Relaxed structures: P63/mmc WSe2(0001) on P-3m1 MgAl2C2(0001)

7 cells of WSe2(0001) on 7 of MgAl2C2(0001), with [5-1-40] along [5-4-10]; the film is strained by +2.0% and +2.0% in the plane and −0.6% along its normal. The learned potential PET-MAD placed the film on the substrate, for up to three pairs of terminations. DFT then relaxed up to 6 Å on each side of the interface, with the rest of the substrate held and the rest of the film rigid, and the same atoms of each slab alone.

The interface (56 Al, 56 C, 28 Mg, 56 Se and 28 W atoms), relaxed in r2SCAN+rVV10:
224
Lattice="-1.6831 8.7457 0 -6.7324 -5.8304 0 0 0 60.48" pbc="T T F"
Al -6.733 -1.94 6.667
Al -3.367 -1.94 6.667
Al -5.05 0.975 6.667
Al -1.684 0.975 6.667
Al -6.733 3.891 6.667
Al -3.367 3.891 6.667
Al -1.684 6.806 6.667
C -6.733 -3.885 7.098
C -5.05 -0.969 7.098
C -1.683 -0.969 7.098
C -6.733 1.946 7.098
C -3.367 1.946 7.098
C -5.05 4.861 7.098
C -1.683 4.861 7.098
Mg -6.732 -5.827 8.684
Mg -5.048 -2.911 8.684
Mg -6.732 0.004 8.684
Mg -3.365 0.004 8.684
Mg -5.048 2.919 8.684
Mg -1.682 2.919 8.684
Mg -3.365 5.834 8.684
C -6.732 -1.942 10.24
C -3.366 -1.942 10.24
C -5.049 0.973 10.24
C -1.682 0.973 10.24
C -6.732 3.888 10.24
C -3.365 3.888 10.24
C -1.682 6.803 10.24
Al -6.733 -3.886 10.701
Al -5.05 -0.971 10.701
Al -1.684 -0.971 10.701
Al -6.733 1.945 10.701
Al -3.367 1.945 10.701
Al -5.05 4.86 10.701
Al -1.684 4.86 10.701
Al -6.732 -1.943 12.432
Al -3.366 -1.944 12.432
Al -5.049 0.972 12.432
Al -1.683 0.972 12.432
Al -6.732 3.887 12.432
Al -3.366 3.887 12.432
Al -1.683 6.802 12.432
C -6.732 -3.887 12.897
C -5.049 -0.972 12.897
C -1.683 -0.972 12.897
C -6.732 1.944 12.897
C -3.366 1.944 12.897
C -5.049 4.859 12.897
C -1.683 4.859 12.897
Mg -5.049 -2.915 14.45
Mg -6.732 0 14.45
Mg -3.366 0 14.45
Mg 0 0 14.45
Mg -5.049 2.915 14.45
Mg -1.683 2.915 14.45
Mg -3.366 5.831 14.45
C -6.732 -1.943 16.004
C -3.366 -1.944 16.004
C -5.049 0.972 16.004
C -1.683 0.972 16.004
C -6.732 3.887 16.004
C -3.366 3.887 16.004
C -1.683 6.802 16.004
Al -6.732 -3.887 16.468
Al -5.049 -0.972 16.468
Al -1.683 -0.972 16.468
Al -6.732 1.944 16.468
Al -3.366 1.944 16.468
Al -5.049 4.859 16.468
Al -1.683 4.859 16.468
Al -6.732 -1.943 18.193
Al -3.366 -1.944 18.193
Al -5.049 0.972 18.193
Al -1.683 0.972 18.193
Al -6.732 3.887 18.193
Al -3.366 3.887 18.193
Al -1.683 6.802 18.193
C -6.732 -3.887 18.657
C -5.049 -0.972 18.657
C -1.683 -0.972 18.657
C -6.732 1.944 18.657
C -3.366 1.944 18.657
C -5.049 4.859 18.657
C -1.683 4.859 18.657
Mg -5.049 -2.915 20.211
Mg -6.732 0 20.211
Mg -3.366 0 20.211
Mg 0 0 20.211
Mg -5.049 2.915 20.211
Mg -1.683 2.915 20.211
Mg -3.366 5.831 20.211
C -6.732 -1.943 21.764
C -3.366 -1.944 21.764
C -5.049 0.972 21.764
C -1.683 0.972 21.764
C -6.732 3.887 21.764
C -3.366 3.887 21.764
C -1.683 6.802 21.764
Al -6.732 -3.887 22.229
Al -5.049 -0.972 22.229
Al -1.683 -0.972 22.229
Al -6.732 1.944 22.229
Al -3.366 1.944 22.229
Al -5.049 4.859 22.229
Al -1.683 4.859 22.229
Al -6.729 -1.945 23.957
Al -3.367 -1.942 23.955
Al -5.049 0.976 23.957
Al -1.683 0.972 23.958
Al -6.733 3.885 23.955
Al -3.365 3.887 23.955
Al -1.687 6.8 23.957
C -6.731 -3.889 24.415
C -5.049 -0.969 24.414
C -1.686 -0.972 24.415
C -6.734 1.943 24.414
C -3.365 1.946 24.415
C -5.049 4.859 24.415
C -1.682 4.857 24.414
Mg -5.031 -2.93 25.981
Mg -6.733 0.001 25.963
Mg -3.375 0.006 25.973
Mg -5.045 2.937 25.982
Mg -1.674 2.92 25.973
Mg -3.388 5.822 25.981
Mg -1.682 8.735 25.974
C -3.372 -1.952 27.545
C -6.744 -1.949 27.529
C -5.037 0.964 27.53
C -1.682 0.971 27.533
C -6.722 3.885 27.546
C -3.369 3.896 27.546
C -1.681 6.816 27.53
Al -6.731 -3.898 27.968
Al -5.055 -0.98 27.966
Al -1.692 -0.967 27.967
Al -6.721 1.941 27.969
Al -3.356 1.949 27.97
Al -5.049 4.858 28.029
Al -1.686 4.868 27.967
Se -6.517 -5.135 30.961
Se -6.005 -1.794 30.974
Se -2.901 -0.554 30.961
Se -5.577 1.541 30.973
Se -2.426 2.768 30.961
Se -5.07 4.857 30.963
Se -1.947 6.076 30.973
W -4.094 -2.079 32.617
W -0.983 -0.837 32.61
W -6.754 -0.002 32.618
W -3.631 1.25 32.61
W -0.499 2.499 32.61
W -6.284 3.34 32.617
W -3.149 4.565 32.617
Se -6.522 -5.137 34.254
Se -6.025 -1.806 34.255
Se -2.9 -0.55 34.254
Se -5.556 1.53 34.255
Se -2.423 2.765 34.254
Se -5.071 4.857 34.255
Se -1.948 6.1 34.254
Se -4.109 -2.084 37.487
Se -0.983 -0.835 37.487
Se -6.754 -0.002 37.487
Se -3.628 1.247 37.487
Se -0.502 2.497 37.487
Se -6.273 3.33 37.487
Se -3.147 4.579 37.487
W -6.514 -5.137 39.132
W -6.033 -1.806 39.132
W -2.907 -0.556 39.132
W -5.552 1.526 39.132
W -2.426 2.775 39.132
W -5.071 4.858 39.132
W -1.945 6.107 39.132
Se -4.109 -2.084 40.776
Se -0.983 -0.834 40.776
Se -6.754 -0.001 40.776
Se -3.628 1.248 40.776
Se -0.502 2.497 40.776
Se -6.273 3.33 40.776
Se -3.147 4.58 40.776
Se -6.504 -5.134 43.988
Se -6.024 -1.803 43.988
Se -2.898 -0.553 43.988
Se -5.543 1.529 43.988
Se -2.417 2.778 43.988
Se -5.062 4.861 43.988
Se -1.936 6.11 43.988
W -4.099 -2.08 45.632
W -0.973 -0.831 45.632
W -6.744 0.002 45.632
W -3.618 1.251 45.632
W -0.492 2.501 45.632
W -6.263 3.333 45.632
W -3.137 4.583 45.632
Se -6.504 -5.135 47.277
Se -6.023 -1.804 47.277
Se -2.897 -0.554 47.277
Se -5.542 1.528 47.277
Se -2.416 2.777 47.277
Se -5.061 4.86 47.277
Se -1.936 6.109 47.277
Se -4.094 -2.084 50.61
Se -0.968 -0.835 50.61
Se -6.739 -0.002 50.61
Se -3.613 1.247 50.61
Se -0.487 2.497 50.61
Se -6.258 3.33 50.61
Se -3.132 4.579 50.61
W -6.499 -5.137 52.247
W -6.018 -1.806 52.247
W -2.892 -0.556 52.247
W -5.537 1.526 52.247
W -2.412 2.775 52.247
W -5.056 4.858 52.247
W -1.931 6.107 52.247
Se -4.092 -2.084 53.889
Se -0.966 -0.834 53.889
Se -6.737 -0.001 53.889
Se -3.611 1.248 53.889
Se -0.485 2.497 53.889
Se -6.256 3.33 53.889
Se -3.13 4.58 53.889

The strained slab of P63/mmc WSe2(0001) alone (56 Se and 28 W atoms), relaxed in r2SCAN+rVV10:
84
Lattice="-1.6831 8.7457 0 -6.7324 -5.8304 0 0 0 38.4" pbc="T T F"
Se -6.524 -5.14 7.694
Se -6.043 -1.808 7.695
Se -2.917 -0.558 7.695
Se -5.562 1.524 7.695
Se -2.437 2.773 7.695
Se -5.081 4.855 7.695
Se -1.956 6.105 7.695
W -4.121 -2.085 9.337
W -0.995 -0.836 9.337
W -6.765 -0.003 9.337
W -3.64 1.247 9.337
W -0.514 2.496 9.337
W -6.285 3.329 9.337
W -3.159 4.578 9.337
Se -6.525 -5.139 10.976
Se -6.045 -1.808 10.976
Se -2.918 -0.558 10.976
Se -5.563 1.524 10.976
Se -2.438 2.774 10.976
Se -5.083 4.856 10.976
Se -1.957 6.105 10.976
Se -4.12 -2.099 14.304
Se -0.994 -0.849 14.304
Se -6.764 -0.016 14.304
Se -3.639 1.233 14.304
Se -0.513 2.482 14.304
Se -6.284 3.315 14.304
Se -3.158 4.565 14.304
W -6.524 -5.152 15.948
W -6.043 -1.82 15.948
W -2.918 -0.571 15.948
W -5.562 1.512 15.948
W -2.437 2.761 15.948
W -5.082 4.843 15.948
W -1.956 6.093 15.948
Se -4.12 -2.098 17.593
Se -0.994 -0.849 17.593
Se -6.764 -0.016 17.593
Se -3.639 1.234 17.593
Se -0.513 2.483 17.593
Se -6.284 3.316 17.593
Se -3.158 4.565 17.593
Se -6.515 -5.149 20.805
Se -6.034 -1.817 20.805
Se -2.908 -0.568 20.805
Se -5.553 1.515 20.805
Se -2.427 2.764 20.805
Se -5.072 4.846 20.805
Se -1.946 6.096 20.805
W -4.11 -2.095 22.449
W -0.984 -0.846 22.449
W -6.755 -0.013 22.449
W -3.629 1.237 22.449
W -0.503 2.486 22.449
W -6.274 3.319 22.449
W -3.148 4.568 22.449
Se -6.514 -5.15 24.094
Se -6.034 -1.818 24.094
Se -2.908 -0.569 24.094
Se -5.553 1.514 24.094
Se -2.427 2.763 24.094
Se -5.072 4.845 24.094
Se -1.946 6.095 24.094
Se -4.104 -2.099 27.427
Se -6.749 -0.016 27.427
Se -3.623 1.233 27.427
Se -0.498 2.482 27.427
Se -6.268 3.315 27.427
Se -3.143 4.565 27.427
Se -2.662 7.896 27.427
W -6.51 -5.152 29.064
W -6.029 -1.82 29.064
W -2.903 -0.571 29.064
W -5.548 1.512 29.064
W -2.422 2.761 29.064
W -5.067 4.843 29.064
W -1.941 6.093 29.064
Se -4.102 -2.098 30.706
Se -6.747 -0.016 30.706
Se -3.621 1.234 30.706
Se -0.495 2.483 30.706
Se -6.266 3.316 30.706
Se -3.14 4.565 30.706
Se -2.659 7.897 30.706
